Relaxed structures: BaSrAl4S4Se4

Hydrostatic pressure was applied to BaSrAl4S4Se4. The atoms and the lattice relaxed at each pressure.

BaSrAl4S4Se4 (C222), relaxed in PBEsol+D3 (GPAW):
{"group": "C222", "cell": {"a": 6.031, "b": 10.714, "c": 10.788}, "sites": [["Al", "8l", 0.0074, 0.2613, 0.2561], ["Ba", "2a", 0, 0, 0], ["S", "8l", 0.2321, 0.0885, 0.2565], ["Se", "4k", 0.25, 0.25, 0.5755], ["Se", "4k", 0.25, 0.25, 0.9134], ["Sr", "2d", 0, 0, 0.5]]}

BaSrAl4S4Se4 (C222), at 2 GPa, relaxed in r2SCAN (our DFT code):
{"group": "C222", "cell": {"a": 6.033, "b": 10.773, "c": 10.86}, "sites": [["Al", "8l", 0.0076, 0.2601, 0.2563], ["Ba", "2a", 0, 0, 0], ["S", "8l", 0.2338, 0.0908, 0.2568], ["Se", "4k", 0.25, 0.25, 0.578], ["Se", "4k", 0.25, 0.25, 0.9104], ["Sr", "2d", 0, 0, 0.5]]}

BaSrAl4S4Se4 (C222), at 2 GPa, relaxed in PBEsol (our DFT code):
{"group": "C222", "cell": {"a": 6.01, "b": 10.629, "c": 10.621}, "sites": [["Al", "8l", 0.0075, 0.2608, 0.2561], ["Ba", "2a", 0, 0, 0], ["S", "8l", 0.2329, 0.0875, 0.2564], ["Se", "4k", 0.25, 0.25, 0.5734], ["Se", "4k", 0.25, 0.25, 0.9154], ["Sr", "2d", 0, 0, 0.5]]}

BaSrAl4S4Se4 (C222), at 2 GPa, relaxed in PBEsol+D3 (GPAW):
{"group": "C222", "cell": {"a": 5.976, "b": 10.522, "c": 10.591}, "sites": [["Al", "8l", 0.0074, 0.261, 0.256], ["Ba", "2a", 0, 0, 0], ["S", "8l", 0.234, 0.0854, 0.2564], ["Se", "4k", 0.25, 0.25, 0.5729], ["Se", "4k", 0.25, 0.25, 0.9163], ["Sr", "2d", 0, 0, 0.5]]}

BaSrAl4S4Se4 (C222), at 4 GPa, relaxed in r2SCAN (our DFT code):
{"group": "C222", "cell": {"a": 5.986, "b": 10.594, "c": 10.673}, "sites": [["Al", "8l", 0.0076, 0.26, 0.2561], ["Ba", "2a", 0, 0, 0], ["S", "8l", 0.2353, 0.0881, 0.2566], ["Se", "4k", 0.25, 0.25, 0.5758], ["Se", "4k", 0.25, 0.25, 0.9131], ["Sr", "2d", 0, 0, 0.5]]}

BaSrAl4S4Se4 (C222), at 4 GPa, relaxed in PBEsol (our DFT code):
{"group": "C222", "cell": {"a": 5.962, "b": 10.454, "c": 10.443}, "sites": [["Al", "8l", 0.0075, 0.2605, 0.2559], ["Ba", "2a", 0, 0, 0], ["S", "8l", 0.2348, 0.0847, 0.2563], ["Se", "4k", 0.25, 0.25, 0.5712], ["Se", "4k", 0.25, 0.25, 0.9181], ["Sr", "2d", 0, 0, 0.5]]}

BaSrAl4S4Se4 (C222), at 4 GPa, relaxed in PBEsol+D3 (GPAW):
{"group": "C222", "cell": {"a": 5.929, "b": 10.37, "c": 10.431}, "sites": [["Al", "8l", 0.0074, 0.2606, 0.2559], ["Ba", "2a", 0, 0, 0], ["S", "8l", 0.2359, 0.0829, 0.2564], ["Se", "4k", 0.25, 0.25, 0.5707], ["Se", "4k", 0.25, 0.25, 0.9185], ["Sr", "2d", 0, 0, 0.5]]}

BaSrAl4S4Se4 (C222), at 6 GPa, relaxed in r2SCAN (our DFT code):
{"group": "C222", "cell": {"a": 5.944, "b": 10.447, "c": 10.517}, "sites": [["Al", "8l", 0.0076, 0.2598, 0.2559], ["Ba", "2a", 0, 0, 0], ["S", "8l", 0.2368, 0.0858, 0.2566], ["Se", "4k", 0.25, 0.25, 0.574], ["Se", "4k", 0.25, 0.25, 0.9153], ["Sr", "2d", 0, 0, 0.5]]}

BaSrAl4S4Se4 (C222), at 6 GPa, relaxed in PBEsol (our DFT code):
{"group": "C222", "cell": {"a": 5.92, "b": 10.308, "c": 10.294}, "sites": [["Al", "8l", 0.0076, 0.2601, 0.2556], ["Ba", "2a", 0, 0, 0], ["S", "8l", 0.2368, 0.0822, 0.2562], ["Se", "4k", 0.25, 0.25, 0.5694], ["Se", "4k", 0.25, 0.25, 0.9204], ["Sr", "2d", 0, 0, 0.5]]}

BaSrAl4S4Se4 (C222), at 6 GPa, relaxed in PBEsol+D3 (GPAW):
{"group": "C222", "cell": {"a": 5.888, "b": 10.246, "c": 10.289}, "sites": [["Al", "8l", 0.0075, 0.2601, 0.2559], ["Ba", "2a", 0, 0, 0], ["S", "8l", 0.2379, 0.0807, 0.2564], ["Se", "4k", 0.25, 0.25, 0.5688], ["Se", "4k", 0.25, 0.25, 0.9205], ["Sr", "2d", 0, 0, 0.5]]}
